Relaxed structures: F-43m ZnS(110) on I-42d CuGaS2(101)

3 cells of ZnS(110) on 2 of CuGaS2(101), with [001] along [010]; the film is strained by +3.0% and −1.2% in the plane and −0.1% along its normal. The learned potential PET-MAD placed the film on the substrate, for up to three pairs of terminations. DFT then relaxed up to 6 Å on each side of the interface, with the rest of the substrate held and the rest of the film rigid, and the same atoms of each slab alone.

The interface (20 Cu, 20 Ga, 70 S and 30 Zn atoms), relaxed in r2SCAN+rVV10:
140
Lattice="5.3055 0 0 0 11.7306 0 0 0 56" pbc="T T F"
S 3.98 5.031 7.186
S 1.327 10.896 7.186
S 1.266 2.735 8.173
S 3.919 8.601 8.173
Ga 2.272 0.771 8.311
Ga 4.925 6.636 8.311
Ga 2.645 4.394 8.866
Ga 5.298 10.259 8.866
S 4.054 0.371 9.594
S 1.401 6.236 9.594
Cu 0.099 2.175 10.054
Cu 2.752 8.04 10.054
S 3.967 3.873 10.696
S 1.314 9.738 10.696
Cu 5.272 5.646 11.277
Cu 2.62 11.511 11.277
S 1.327 1.569 11.889
S 3.98 7.435 11.889
Ga 2.653 3.332 12.478
Ga 0 9.197 12.478
S 1.324 5.098 13.069
S 3.977 10.964 13.069
Ga 0 0.999 13.661
Ga 2.653 6.865 13.661
S 3.979 2.767 14.255
S 1.326 8.632 14.255
Cu 0 4.532 14.844
Cu 2.653 10.397 14.844
S 1.329 0.433 15.435
S 3.982 6.298 15.435
Cu 2.653 2.199 16.027
Cu 0 8.065 16.027
S 1.326 3.964 16.616
S 3.979 9.83 16.616
Ga 2.653 5.732 17.21
Ga 0 11.597 17.21
S 3.977 1.633 17.801
S 1.324 7.498 17.801
Ga 0 3.399 18.393
Ga 2.653 9.264 18.393
S 3.979 5.166 18.986
S 1.326 11.032 18.986
Cu 2.653 1.066 19.576
Cu 0 6.931 19.576
S 1.329 2.832 20.167
S 3.982 8.698 20.167
Cu 2.653 4.599 20.759
Cu 0 10.464 20.759
S 3.979 0.499 21.348
S 1.326 6.364 21.348
Ga 0 2.266 21.942
Ga 2.653 8.131 21.942
S 3.977 4.032 22.533
S 1.324 9.898 22.533
Ga 0 5.798 23.125
Ga 2.653 11.664 23.125
S 1.326 1.701 23.718
S 3.979 7.566 23.718
Cu 2.653 3.466 24.308
Cu 0 9.331 24.308
S 4.031 11.116 24.844
S 1.302 5.226 24.928
Cu 0.018 1.166 25.516
Cu 2.686 6.946 25.51
S 1.291 8.707 26.047
S 4.025 2.931 26.096
Ga 2.606 10.509 26.503
Ga 0.02 4.688 26.767
S 1.521 0.646 27.168
S 3.863 6.377 27.389
Ga 5.183 8.185 27.779
Ga 2.884 2.363 27.996
S 3.844 9.954 28.289
Cu 5.188 11.671 28.399
S 1.499 4.198 28.506
Cu 2.342 6.171 29.33
S 4.417 1.629 29.584
S 0.734 7.853 29.8
Cu 2.3 9.375 29.806
Cu 0.884 2.818 30.167
Zn 4.349 8.253 31.539
Zn 3.781 0.671 31.643
S 2.996 6.318 31.55
S 2.964 10.259 31.711
S 2.384 2.562 31.8
Zn 3.796 4.298 32.098
Zn 1.536 6.406 33.411
S 0.036 0.499 33.472
S 0.224 8.324 33.533
Zn 1.466 10.306 33.479
S 0.139 4.463 33.634
Zn 1.265 2.429 33.774
Zn 4.08 0.473 35.434
S 2.77 6.403 35.42
Zn 4.11 8.339 35.406
S 2.77 10.28 35.439
S 2.806 2.464 35.489
Zn 4.044 4.471 35.496
S 0.13 0.516 37.34
Zn 1.429 2.471 37.341
S 0.13 4.427 37.34
Zn 1.429 6.382 37.341
S 0.13 8.337 37.34
Zn 1.429 10.292 37.341
Zn 4.082 0.516 39.238
S 2.782 2.471 39.237
Zn 4.082 4.427 39.238
S 2.782 6.382 39.237
Zn 4.082 8.337 39.238
S 2.782 10.292 39.237
S 0.13 0.516 41.133
Zn 1.429 2.471 41.134
S 0.13 4.427 41.133
Zn 1.429 6.382 41.134
S 0.13 8.337 41.133
Zn 1.429 10.292 41.134
Zn 4.082 0.516 43.031
S 2.782 2.471 43.03
Zn 4.082 4.427 43.031
S 2.782 6.382 43.03
Zn 4.082 8.337 43.031
S 2.782 10.292 43.03
S 0.115 0.524 44.943
Zn 1.421 2.479 44.902
S 0.115 4.434 44.943
Zn 1.421 6.389 44.902
S 0.115 8.344 44.943
Zn 1.421 10.3 44.902
S 2.785 2.484 46.807
S 2.785 6.394 46.807
S 2.785 10.305 46.807
Zn 4.085 0.529 46.894
Zn 4.085 4.439 46.894
Zn 4.085 8.349 46.894
Zn 1.051 2.487 48.287
Zn 1.051 6.397 48.287
Zn 1.051 10.307 48.287
S 0.045 0.531 48.824
S 0.045 4.441 48.824
S 0.045 8.351 48.824

The strained slab of F-43m ZnS(110) alone (30 S and 30 Zn atoms), relaxed in r2SCAN+rVV10:
60
Lattice="5.3055 0 0 0 11.7306 0 0 0 30.72" pbc="T T F"
S 2.692 2.474 6.719
S 2.694 6.384 6.72
S 2.694 10.293 6.718
Zn 3.699 0.519 7.255
Zn 3.7 4.429 7.255
Zn 3.7 8.341 7.256
S 0.129 0.515 8.741
Zn 1.432 2.47 8.654
S 0.13 4.426 8.74
Zn 1.432 6.381 8.653
S 0.13 8.336 8.742
Zn 1.432 10.292 8.653
Zn 4.073 0.514 10.646
S 2.767 2.469 10.605
Zn 4.074 4.425 10.645
S 2.767 6.38 10.606
Zn 4.074 8.335 10.646
S 2.766 10.289 10.606
S 0.135 0.512 12.518
Zn 1.434 2.467 12.519
S 0.135 4.422 12.518
Zn 1.434 6.377 12.519
S 0.135 8.332 12.518
Zn 1.434 10.287 12.519
Zn 4.087 0.512 14.416
S 2.788 2.467 14.415
Zn 4.087 4.422 14.416
S 2.788 6.377 14.415
Zn 4.087 8.332 14.416
S 2.788 10.287 14.415
S 0.135 0.512 16.311
Zn 1.434 2.467 16.312
S 0.135 4.422 16.311
Zn 1.434 6.377 16.312
S 0.135 8.332 16.311
Zn 1.434 10.287 16.312
Zn 4.087 0.512 18.209
S 2.788 2.467 18.208
Zn 4.087 4.422 18.209
S 2.788 6.377 18.208
Zn 4.087 8.332 18.209
S 2.788 10.287 18.208
S 0.12 0.519 20.121
Zn 1.426 2.475 20.081
S 0.12 4.429 20.121
Zn 1.426 6.385 20.081
S 0.12 8.34 20.121
Zn 1.426 10.295 20.081
S 2.79 2.48 21.985
S 2.79 6.39 21.985
S 2.79 10.3 21.985
Zn 4.09 0.524 22.072
Zn 4.09 4.434 22.072
Zn 4.09 8.345 22.072
Zn 1.056 2.482 23.465
Zn 1.056 6.392 23.465
Zn 1.056 10.303 23.465
S 0.05 0.526 24.002
S 0.05 4.436 24.002
S 0.05 8.347 24.002

The interface (20 Cu, 20 Ga, 70 S and 30 Zn atoms), relaxed in r2SCAN+rVV10:
140
Lattice="5.3055 0 0 0 11.7306 0 0 0 56" pbc="T T F"
S 3.659 1.563 7.078
S 1.006 7.428 7.078
Cu 5.232 0.267 7.633
Cu 2.58 6.132 7.633
Cu 5.001 2.854 8.285
Cu 2.348 8.719 8.285
S 4.074 4.95 8.585
S 1.421 10.816 8.585
Ga 2.738 0.956 9.036
Ga 0.085 6.821 9.036
S 1.361 2.685 9.741
S 4.013 8.55 9.741
Ga 2.645 4.486 10.331
Ga 5.298 10.351 10.331
S 3.971 0.38 10.915
S 1.318 6.245 10.915
Cu 0.001 2.138 11.492
Cu 2.654 8.004 11.492
S 3.982 3.899 12.092
S 1.329 9.764 12.092
Cu 0 5.665 12.683
Cu 2.653 11.53 12.683
S 1.326 1.565 13.273
S 3.979 7.43 13.273
Ga 2.653 3.332 13.866
Ga 0 9.197 13.866
S 1.324 5.098 14.458
S 3.977 10.964 14.458
Ga 0 0.999 15.049
Ga 2.653 6.865 15.049
S 3.979 2.767 15.643
S 1.326 8.632 15.643
Cu 0 4.532 16.232
Cu 2.653 10.397 16.232
S 1.329 0.433 16.824
S 3.982 6.298 16.824
Cu 2.653 2.199 17.415
Cu 0 8.065 17.415
S 1.326 3.964 18.004
S 3.979 9.83 18.004
Ga 2.653 5.732 18.598
Ga 0 11.597 18.598
S 3.977 1.633 19.189
S 1.324 7.498 19.189
Ga 0 3.399 19.781
Ga 2.653 9.264 19.781
S 3.979 5.166 20.375
S 1.326 11.032 20.375
Cu 2.653 1.066 20.964
Cu 0 6.931 20.964
S 1.329 2.832 21.555
S 3.982 8.698 21.555
Cu 2.653 4.599 22.147
Cu 0 10.464 22.147
S 3.979 0.499 22.736
S 1.326 6.364 22.736
Ga 0 2.266 23.33
Ga 2.653 8.131 23.33
S 3.977 4.032 23.921
S 1.324 9.898 23.921
Ga 0.037 5.764 24.532
Ga 2.63 11.691 24.485
S 1.309 1.717 25.117
S 4.023 7.549 25.083
Cu 2.684 3.441 25.737
Cu 0.021 9.335 25.732
S 4 11.15 26.199
S 1.318 5.191 26.352
Cu 5.276 1.206 26.915
Cu 2.778 6.872 26.881
S 1.566 8.756 27.328
S 3.869 2.889 27.618
Ga 2.657 10.701 28.005
Ga 5.265 4.619 28.134
Ga 5.068 8.352 28.53
S 1.282 0.58 28.683
S 4.001 6.449 28.757
S 4.435 10.292 29.346
Ga 2.526 2.266 29.448
S 1.08 3.961 29.987
S 3.469 1.516 31.494
Zn 4.284 10.948 31.74
Zn 4.802 3.53 31.759
S 3.354 5.285 31.819
S 3.003 9.06 31.841
Zn 4.245 7.259 32.323
Zn 1.996 1.374 33.471
S 0.578 11.19 33.48
S 0.726 3.297 33.68
Zn 2.025 5.232 33.662
S 0.675 7.198 33.773
Zn 1.849 9.212 33.766
S 3.277 1.35 35.464
Zn 4.608 3.289 35.538
Zn 4.633 11.174 35.501
S 3.325 5.25 35.596
Zn 4.565 7.223 35.605
S 3.315 9.22 35.577
Zn 1.953 1.364 37.442
S 0.654 3.319 37.441
Zn 1.953 5.274 37.442
S 0.654 7.229 37.441
Zn 1.953 9.184 37.442
S 0.654 11.14 37.441
S 3.307 1.364 39.338
Zn 4.606 3.319 39.339
S 3.307 5.274 39.338
Zn 4.606 7.229 39.339
S 3.307 9.184 39.338
Zn 4.606 11.139 39.339
Zn 1.953 1.364 41.235
S 0.654 3.319 41.234
Zn 1.953 5.274 41.235
S 0.654 7.229 41.234
Zn 1.953 9.184 41.235
S 0.654 11.14 41.234
S 3.307 1.364 43.131
Zn 4.606 3.319 43.132
S 3.307 5.274 43.131
Zn 4.606 7.229 43.132
S 3.307 9.184 43.131
Zn 4.606 11.139 43.132
Zn 1.945 1.372 45.003
S 0.639 3.327 45.044
Zn 1.945 5.282 45.003
S 0.639 7.237 45.044
Zn 1.945 9.192 45.003
S 0.639 11.147 45.044
S 3.309 1.377 46.908
S 3.309 5.287 46.908
S 3.309 9.197 46.908
Zn 4.61 3.332 46.995
Zn 4.61 7.242 46.995
Zn 4.61 11.152 46.995
Zn 1.575 1.379 48.387
Zn 1.575 5.29 48.387
Zn 1.575 9.2 48.387
S 0.569 3.334 48.925
S 0.569 7.244 48.925
S 0.569 11.154 48.925
